Relaxed structures: amorphous Ge27As22Se27S24

A learned potential made each cell by melting and quenching, and DFT then relaxed it at 0 K.

A cell of the glass, with its volume free (22 As, 27 Ge, 24 S and 27 Se atoms), relaxed in r2SCAN+rVV10:
100
Lattice="13.9865 0 0 0 13.9865 0 0 0 13.9865" pbc="T T T"
Se 13.596 3.568 0.004
S 2.451 9.948 0.007
Se 4.107 6.52 0.422
As 1.512 12.008 0.376
S 11.134 0.665 0.455
As 9.674 7.489 0.692
As 11.109 5.471 0.859
S 13.419 11.559 1.165
As 4.178 0.309 1.307
S 6.546 9.36 1.419
Se 6.66 3.793 1.599
Ge 0.269 8.27 1.654
Se 11.581 8.611 1.802
As 4.963 12.07 1.983
Ge 5.322 7.658 2.109
Ge 5.996 1.629 2.332
Se 8.01 0.365 2.445
S 0.696 6.315 2.828
Se 10.65 11.967 2.948
S 3.597 8.691 3.174
As 3.203 13.211 3.317
Ge 13.002 11.546 3.396
Se 6.879 6.625 3.493
Ge 7.631 9.031 3.484
As 6.902 12.578 3.594
As 10.613 2.323 3.684
Se 0.202 2.869 3.871
Ge 2.426 7.02 4.046
S 8.893 3.661 4.199
Ge 11.228 8.661 4.207
Se 3.594 4.985 4.349
S 5.448 2.053 4.462
S 10.514 6.555 4.625
As 13.533 9.417 4.63
Ge 9.678 10.537 4.629
Se 13.818 13.408 4.625
Ge 5.09 13.856 4.808
S 6.229 9.831 5.157
As 12.299 3.336 5.261
Ge 1.585 4.165 5.331
As 10.546 0.488 5.467
Se 2.732 11.151 6.003
As 0.049 5.949 6.163
Ge 7.722 11.196 6.196
Ge 8.301 3.089 6.272
As 1.675 7.791 6.321
S 8.604 0.906 6.525
Ge 0.585 12.13 6.489
Ge 9.753 6.666 6.734
S 12.039 1.633 6.765
Se 11.14 11.453 6.767
Se 2.385 2.599 6.941
S 6.322 3.859 6.97
S 7.571 7.128 6.95
As 13.16 10.175 6.951
Se 5.058 0.044 7.194
S 3.485 6.945 7.469
Se 10.05 4.362 7.6
Ge 3.849 12.108 7.848
Ge 9.453 10.024 8.095
Se 10.936 7.965 8.231
As 6.716 5.589 8.338
Se 0.645 13.691 8.272
S 5.248 10.46 8.447
As 13.761 5.303 8.514
Ge 1.656 3.744 8.822
As 8.787 4.852 9.635
Ge 2.737 6.963 9.562
As 2.4 12.89 9.677
Se 8.384 2.488 9.788
S 3.52 4.735 9.831
S 0.536 6.992 9.801
Se 10.684 10.931 10.116
S 7.453 12.967 10.069
Ge 6.17 11.127 10.365
As 1.162 10.896 10.451
Se 4.765 1.43 10.58
Se 1.095 2.365 10.696
Se 7.335 9.088 10.722
S 11.807 1.492 11.241
Se 4.018 8.001 11.22
Ge 3.231 2.986 11.426
Ge 6.749 2.385 11.499
Ge 9.248 9.999 11.773
Ge 3.02 10.117 11.826
S 6.338 4.543 11.996
S 4.709 11.628 11.973
Ge 8.569 13.369 12.039
As 0.285 12.561 12.073
Ge 11.048 13.68 12.384
Se 10.384 8.029 12.468
As 12.149 11.545 12.501
As 12.734 5.659 12.966
S 7.451 1.06 13.15
Ge 11.642 2.477 13.256
Se 9.869 4.056 13.321
Se 0.345 7.344 13.364
Se 8.441 11.458 13.488
S 3.244 3.318 13.603
Ge 5.156 4.474 13.94

A cell of the glass, with its volume free (22 As, 27 Ge, 24 S and 27 Se atoms), relaxed in r2SCAN+rVV10:
100
Lattice="14.0358 0 0 0 14.0358 0 0 0 14.0358" pbc="T T T"
S 13.301 13.78 0.114
As 3.007 0.729 0.15
Ge 8.448 1.028 0.565
S 7.166 7.206 1.131
S 5.229 4.067 1.205
Ge 1.23 13.441 1.178
As 0.106 3.283 1.327
Se 11.723 3.317 1.28
Ge 7.233 4.978 1.295
Ge 4.984 7.664 1.275
Se 5.054 10.034 1.329
S 1.583 11.249 1.323
Ge 10.153 11.58 1.34
Se 0.748 5.618 1.498
As 4.518 13.478 1.617
S 11.867 10.17 1.849
Se 8.422 10.197 2.14
As 6.437 0.949 2.178
Se 10.597 6.583 2.151
Se 9.862 13.806 2.438
Ge 10.302 8.842 2.769
S 7.949 4.089 3.182
Ge 5.764 3.16 3.354
Ge 0.971 0.18 3.547
Ge 4.459 7.329 3.669
As 7.798 13.665 3.813
Se 13.062 1.511 4.006
Se 2.48 8.594 4.049
S 2.896 1.268 4.181
S 6.513 8.093 4.258
S 4.842 12.032 4.349
Se 12.123 12.051 4.358
Se 3.767 5.274 4.673
Se 13.855 5.633 4.692
As 8.858 1.637 5.01
S 1.247 12.489 4.961
Se 10.43 8.623 5.155
Ge 3.274 13.351 5.234
Ge 1.911 6.63 5.262
Ge 12.122 0.018 5.609
Ge 11.98 10.26 5.913
S 0.026 9.485 5.968
S 8.707 5.921 6.182
Ge 6.694 8.913 6.336
S 10.04 0.326 6.448
Se 11.274 3.54 6.501
Se 7.676 11.124 6.462
Ge 5.354 11.525 6.482
As 6.884 2.217 6.578
Ge 13.025 5.117 6.852
S 4.654 9.486 7.094
S 13.365 0.198 7.456
Ge 7.63 4.442 7.48
Se 4.049 13.253 7.492
Ge 2.151 1.897 7.564
Se 2.015 6.868 7.629
As 7.967 7.409 7.802
Ge 0.051 8.169 7.772
S 4.005 3.331 7.867
Se 11.067 11.043 7.941
Ge 12.503 2.199 8.037
Se 5.924 6.093 8.043
S 12.265 6.892 8.013
As 7.683 0.753 8.372
Se 0.281 3.77 8.396
S 0.417 9.497 9.51
Se 8.813 4.445 9.556
Ge 9.255 2.164 9.686
Ge 12.527 10.596 9.793
S 11.462 1.766 9.926
Se 2.049 1.344 10.017
Ge 3.617 3.104 10.037
As 5.873 0.572 10.116
Se 8.666 12.124 10.058
As 3.695 9.047 10.33
Ge 6.851 9.352 10.354
S 2.751 5.091 10.639
S 5.001 10.834 10.618
Se 13.145 12.635 10.806
As 5.457 7.271 10.967
Se 11.214 9.216 11.176
Se 5.589 2.66 11.293
Ge 7.764 13.814 11.506
S 8.999 1.617 11.848
Ge 9.556 10.788 11.868
As 2.37 8.97 12.527
Se 7.813 9.419 12.603
S 11.762 5.99 12.728
As 0.197 3.379 12.858
As 11.715 3.719 12.934
As 3.079 5.015 12.869
As 4.09 7.304 13.035
As 0.766 5.786 13.116
As 12.971 11.791 13.101
As 10.61 12.549 13.194
As 4.36 12.971 13.215
Se 8.738 4.599 13.515
S 7.555 13.103 13.601
As 9.91 6.713 13.795
Ge 3.306 10.812 13.934

A cell of the glass, with its volume free (22 As, 27 Ge, 24 S and 27 Se atoms), relaxed in r2SCAN+rVV10:
100
Lattice="13.9189 0 0 0 13.9189 0 0 0 13.9189" pbc="T T T"
As 9.709 3.715 0.173
Ge 4.288 7.622 0.159
Se 1.502 11.643 0.223
S 0.357 8.111 0.509
S 6.619 1.312 0.63
As 6.337 10.341 0.742
As 6.927 7.079 0.819
As 12.211 7.308 0.852
As 12.79 4.836 1.03
Ge 13.724 10.229 1.034
S 4.932 12.089 1.208
S 10.529 0.014 1.421
Ge 7.788 2.987 1.561
Ge 8.637 12.729 1.645
Se 13.453 1.445 1.711
Se 9.214 7.669 1.743
Se 3.406 2.069 1.769
S 0.989 5.088 1.799
Ge 3.113 10.942 1.828
S 3.338 8.742 2.005
Ge 1.301 2.913 2.344
Ge 6.62 5.055 2.262
As 6.835 0.231 2.649
As 11.391 4.449 3.121
Se 9.222 10.968 3.166
Se 4.409 5.087 3.274
Se 13.036 10.47 3.266
Se 8.281 1.947 3.61
Ge 12.721 2.451 3.781
S 2.688 11.879 3.802
Ge 8.365 7.358 3.908
Se 6.228 8.466 4.119
S 7.897 5.208 4.152
S 0.893 2.819 4.549
Se 12.598 5.993 4.461
Ge 0.521 12.051 4.459
As 5.023 6.616 5.017
As 9.01 12.501 4.989
Se 11.617 0.814 5.102
As 2.903 7.88 5.473
Se 9.507 8.192 5.775
S 6.314 0.759 5.988
Ge 11.246 6.641 6.289
S 7.303 11.129 6.279
As 1.636 5.953 6.381
S 10.577 11.854 6.418
S 3.431 2.863 6.759
Se 12.771 8.299 7.042
S 1.028 10.748 7.053
Ge 12.633 1.249 7.199
Se 6.998 3.934 7.282
Se 3.908 12.292 7.349
Ge 6.174 12.855 7.273
S 13.265 3.375 7.406
S 3.798 8.63 7.418
Ge 5.396 2.169 7.468
As 5.775 5.912 7.499
Ge 3.47 4.923 7.689
S 0.479 0.059 7.819
S 10.232 5.3 7.792
Ge 8.931 11.302 7.981
As 0.493 7.054 8.304
As 13.465 11.937 8.274
Ge 1.873 9.162 8.464
Se 10.679 1.128 8.628
As 6.493 9.584 8.744
Ge 11.555 3.794 8.865
S 8.663 9.311 8.988
As 7.568 13.079 9.235
Ge 3.984 12.019 9.728
Se 5.429 1.479 9.753
S 2.752 4.616 9.791
As 3.242 0.456 10.166
S 10.769 11.676 10.388
As 6.274 11.388 10.48
As 2.371 10.284 10.622
As 0.554 11.942 10.599
Se 6.167 6.421 10.694
S 12.618 8.619 10.847
Ge 10.992 13.871 10.804
As 13.8 2.109 11.091
S 12.956 5.591 11.301
Ge 11.753 3.655 11.419
Ge 4.069 5.479 11.405
Ge 12.517 10.712 11.526
Se 9.398 7.507 11.655
Se 8.974 0.644 11.832
S 8.293 3.869 12.337
Ge 11.68 7.14 12.312
Se 2.59 7.011 12.36
Se 3.581 0.172 12.514
As 12.657 0.493 12.541
Ge 7.725 6.049 12.555
Se 1.067 3.421 12.73
Se 5.229 9.456 12.75
Se 4.914 3.778 12.822
Ge 3.093 2.349 13.311
Ge 10.497 1.381 13.538
Se 7.965 11.715 13.514
Se 11.754 10.848 13.753

A cell of the glass, with its volume free (22 As, 27 Ge, 24 S and 27 Se atoms), relaxed in r2SCAN+rVV10:
100
Lattice="13.9668 0 0 0 13.9668 0 0 0 13.9668" pbc="T T T"
As 6.329 11.467 0.356
As 9.193 9.009 0.514
Se 11.794 3.411 0.576
Se 12.164 7.278 0.552
As 11.911 10.957 0.639
Se 9.432 0.251 0.661
S 5.743 1.264 0.921
Ge 11.593 13.34 1.049
Ge 10.606 5.484 1.101
S 2.101 2.089 1.212
Ge 3.162 4.031 1.593
As 7.16 5.255 1.585
Ge 2.52 7.416 1.611
Ge 6.471 7.567 1.818
S 1.481 5.437 1.973
Se 0.699 8.8 2.305
S 6.928 11.676 2.482
Ge 8.555 10.123 2.616
Se 4.394 7.768 2.993
Ge 5.465 1.822 3.052
S 3.146 11.3 3.087
As 0.186 12.871 3.222
Se 12.093 0.125 3.283
As 10.215 5.627 3.554
S 7.626 8.355 3.626
S 7.571 2.209 3.671
As 10.591 3.145 3.702
Se 4.252 3.735 3.658
As 12.753 5.858 3.784
Se 10.265 11.072 3.956
Ge 1.628 9.966 4.116
Se 12.882 3.495 4.324
S 5.257 0.092 4.466
Se 1.488 0.488 4.52
Ge 3.319 12.949 4.568
Se 13.814 11.235 5
Se 6.953 5.483 5.445
As 8.592 12.107 5.381
S 1.685 4.855 5.62
Ge 7.329 3.136 5.717
Se 12.724 7.208 5.824
Se 2.682 8.587 5.768
Se 9.75 2.785 6.069
Ge 1.06 6.944 6.282
Ge 9.8 0.149 6.468
S 3.799 11.898 6.463
As 3.576 1.912 6.715
S 9.748 8.735 6.908
Se 12.026 13.733 6.951
As 6.052 1.642 7.319
As 5.46 6.117 7.285
Ge 9.426 10.962 7.393
Ge 1.212 4.303 7.746
Se 12.887 3.561 7.846
Ge 3.206 13.615 7.789
S 6.34 8.12 7.88
Se 13.94 9.526 8.178
As 0.891 12.946 8.271
S 8.783 0.85 8.363
S 1.379 6.458 8.51
Ge 8.555 7.74 8.482
Ge 11.613 11.78 8.479
S 2.774 2.933 8.58
S 8.903 5.533 8.577
Se 7.369 11.359 8.586
Ge 6.736 5.086 9.109
Ge 13.097 7.548 9.308
Se 6.273 2.795 9.425
As 1.439 10.877 9.575
Se 4.561 13.225 9.69
Ge 8.541 13.054 9.75
Ge 12.652 3.617 10.179
As 0.533 0.171 10.398
S 10.577 12.59 10.398
S 8.775 8.547 10.518
Ge 6.424 8.541 10.747
S 0.753 3.75 10.918
S 11.335 1.979 10.964
As 13.626 11.913 11.027
Se 6.051 6.078 11.121
Ge 2.909 0.164 11.158
Se 11.362 5.468 11.191
S 13.86 8.187 11.394
Se 7.324 13.717 11.656
Se 3.807 2.293 11.854
As 2.822 5.827 12.357
Ge 10.635 3.431 12.494
Ge 13.2 6.435 12.585
S 8.471 3.609 12.758
As 10.173 10.632 12.881
As 0.765 4.554 13.071
Se 3.106 13.008 13.276
S 2.659 7.83 13.389
Ge 8.462 12.417 13.357
As 0.075 11.864 13.529
As 8.555 5.737 13.629
S 13.315 0.057 13.697
As 6.862 9.068 13.772
Ge 3.707 1.217 13.932
Se 4.611 4.932 13.92

A cell of the glass, with its volume free (22 As, 27 Ge, 24 S and 27 Se atoms), relaxed in r2SCAN+rVV10:
100
Lattice="14.0549 0 0 0 14.0549 0 0 0 14.0549" pbc="T T T"
S 10.332 0.936 0.714
Ge 3.006 2.186 0.819
Ge 1.647 5.611 0.852
Se 11.14 5.819 0.978
Se 7.679 7.637 1.001
Ge 0.289 8.818 0.985
S 5.148 2.648 1.14
Ge 8.791 5.543 1.169
S 12.192 9.199 1.42
S 1.786 10.417 1.395
Ge 0.247 13.816 1.727
Se 2.65 0.024 1.752
Se 5.466 10.264 1.787
Se 6.875 13.711 1.88
S 13.452 1.802 1.957
Se 9.804 11.35 1.998
Ge 9.303 13.637 2.108
S 2.256 3.836 2.307
S 0.934 7.072 2.316
Se 5.134 6.201 2.795
Ge 4.599 3.925 2.912
S 8.536 4.622 3.234
Ge 6.386 11.712 3.259
Se 13.567 12.499 3.591
As 0.118 2.226 4.034
Se 9.976 0.647 4.078
Ge 7.032 5.928 4.294
As 2.559 12.048 4.3
Se 12.075 3.322 4.532
S 4.8 12.835 4.592
As 7.998 8.16 4.805
As 8.298 11.525 4.824
Se 5.127 2.709 4.904
As 8.02 14.016 5.327
As 13.689 0.064 5.358
S 0.549 5.802 5.638
Se 2.475 10.105 5.645
As 2.103 13.984 5.889
Ge 5.98 4.617 6.157
S 4.171 5.966 6.348
As 11.048 12.003 6.291
Ge 13.116 4.293 6.368
As 6.513 8.633 6.714
Ge 5.194 12.509 6.844
Se 12.518 8.656 6.957
Se 7.199 11.102 6.98
As 8.688 7.661 7.127
Ge 9.622 13.777 7.188
Ge 10.332 9.746 7.366
S 2.35 2.905 7.544
As 13.065 12.04 7.514
Se 10.367 1.984 7.581
S 11.565 5.257 7.633
Ge 3.24 11.247 7.577
Se 5.608 0.517 7.67
As 1.057 6.665 7.659
As 0.149 2.575 7.895
Ge 2.883 5.052 7.942
S 1.912 13.018 7.923
As 7.501 4.689 8.245
Ge 13.297 5.63 8.994
S 3.639 9.67 9.077
As 5.849 6.346 9.23
Ge 12.75 8.952 9.274
Se 8.843 13.36 9.396
Se 12.759 13.497 9.383
Ge 9.242 1.667 9.67
S 4.135 4.958 9.822
Se 10.694 9.942 9.812
S 0.445 10.276 9.822
S 13.717 3.603 9.869
As 7.104 2.925 10.014
Ge 6.124 13.561 10.275
S 6.611 11.167 10.532
S 12.976 7.097 10.583
Ge 4.441 10.936 10.802
S 3.677 12.964 10.823
As 13.262 11.729 11.01
Se 9.862 5.804 11.079
As 8.499 7.828 11.071
Se 10.758 1.781 11.501
As 6.406 6.57 11.634
Ge 7.878 4.611 11.704
As 1.957 4.513 12.031
S 10.06 12.171 12.439
As 1.117 12.713 12.364
Se 2.464 2.175 12.599
Se 7.174 0.53 12.709
S 4.009 9.754 12.65
Ge 9.496 0.249 12.813
S 0.568 8.698 12.845
Ge 1.938 10.483 13.177
Se 3.427 5.888 13.416
Ge 9.101 8.659 13.429
Se 0.001 4.763 13.483
As 11.485 7.822 13.787
Se 8.026 3.711 13.902
Ge 8.644 11.115 13.871
Ge 6.26 12.173 13.921
Se 13.295 12.806 13.929

A cell of the glass, with its volume free (22 As, 27 Ge, 24 S and 27 Se atoms), relaxed in r2SCAN+rVV10:
100
Lattice="14.0567 0 0 0 14.0567 0 0 0 14.0567" pbc="T T T"
S 6.742 8.651 0.132
As 13.603 7.295 0.372
S 4.127 13.546 0.393
Se 9.983 0.326 0.489
As 13.242 11.42 0.476
Ge 6.359 13.8 0.574
S 13.516 5.188 1.206
As 11.316 7.85 1.24
Ge 1.252 10.275 1.187
Ge 3.096 7.366 1.589
As 11.361 10.294 1.689
Se 8.476 5.762 1.94
Ge 5.537 7.848 1.855
As 6.097 5.407 2.181
As 0.845 8.145 2.344
As 13.002 12.885 2.416
S 7.458 13.587 2.45
Se 0.86 0.36 2.478
S 2.981 5.311 2.623
Se 6.246 9.62 3.299
As 2.145 11.04 3.384
As 12.707 9.497 3.624
Se 4.276 0.468 3.685
Ge 5.903 12.644 3.914
Se 11.506 3.513 4.04
S 10.423 0.079 4.19
Se 7.874 2.848 4.191
S 1.366 2.943 4.283
As 13.918 11.513 4.27
As 2.322 13.393 4.274
S 6.01 5.747 4.449
Ge 13.657 1.53 4.479
Ge 3.805 6.033 4.574
Se 10.125 7.164 4.815
S 3.151 8.144 4.899
Ge 9.879 2.043 5.142
S 13.809 6.158 5.254
Ge 4.964 9.426 5.307
Ge 11.674 5.459 5.458
Ge 11.182 9.25 5.532
Se 9.345 10.799 5.636
As 6.292 2.069 5.812
Ge 1.035 4.391 5.913
As 10.695 12.776 6.017
As 6.871 13.745 6.12
Se 3.835 11.31 6.242
S 3.094 5.048 6.455
Se 6.683 8.66 6.75
Se 0.541 9.693 7.177
Se 13.967 13.985 7.188
As 7.389 5.389 7.281
S 11.04 4.812 7.506
As 12.544 8.509 7.533
As 8.897 13.58 7.526
S 3.295 1.615 7.613
As 9.831 1.813 7.585
Ge 7.619 2.947 7.658
Se 14.023 3.556 7.84
Ge 5.02 12.893 7.806
As 9.561 6.437 8.087
Ge 0.161 11.782 8.294
Ge 1.185 1.574 8.364
Ge 5.924 9.391 8.887
S 6.057 5.706 9.046
Se 3.7 8.524 8.991
As 11.849 11.826 9.019
S 6.244 11.533 9.274
Se 11.463 9.509 9.393
S 2.033 12.181 9.427
Ge 4.369 2.14 9.531
S 6.598 2.176 9.526
S 3.415 4.06 10.2
S 9.535 5.564 10.163
Ge 2.665 10.203 10.304
Se 7.605 8.727 10.478
S 0.828 1.342 10.562
Ge 7.508 6.372 10.624
Se 9.032 0.361 10.83
As 11.368 0.714 10.771
Se 4.193 0.276 10.981
Ge 1.759 3.224 11.443
S 0.904 9.323 11.37
As 12.352 12.513 11.367
Se 0.115 4.923 11.535
Se 4.044 10.731 12.137
Se 10.501 11.248 12.223
S 7.131 5.432 12.603
Ge 9.089 13.074 12.773
S 10.829 3.781 13.047
Ge 4.321 1.282 13.11
Ge 11.326 1.582 13.053
Se 10.268 7.604 13.116
Ge 2.348 9.373 13.13
S 7.1 12.24 13.172
Se 3.003 7.061 13.288
Ge 13.026 4.026 13.425
Se 2.689 2.93 13.617
Se 6.498 1.959 13.753
Se 13.544 1.75 13.886
Ge 8.146 6.917 13.962
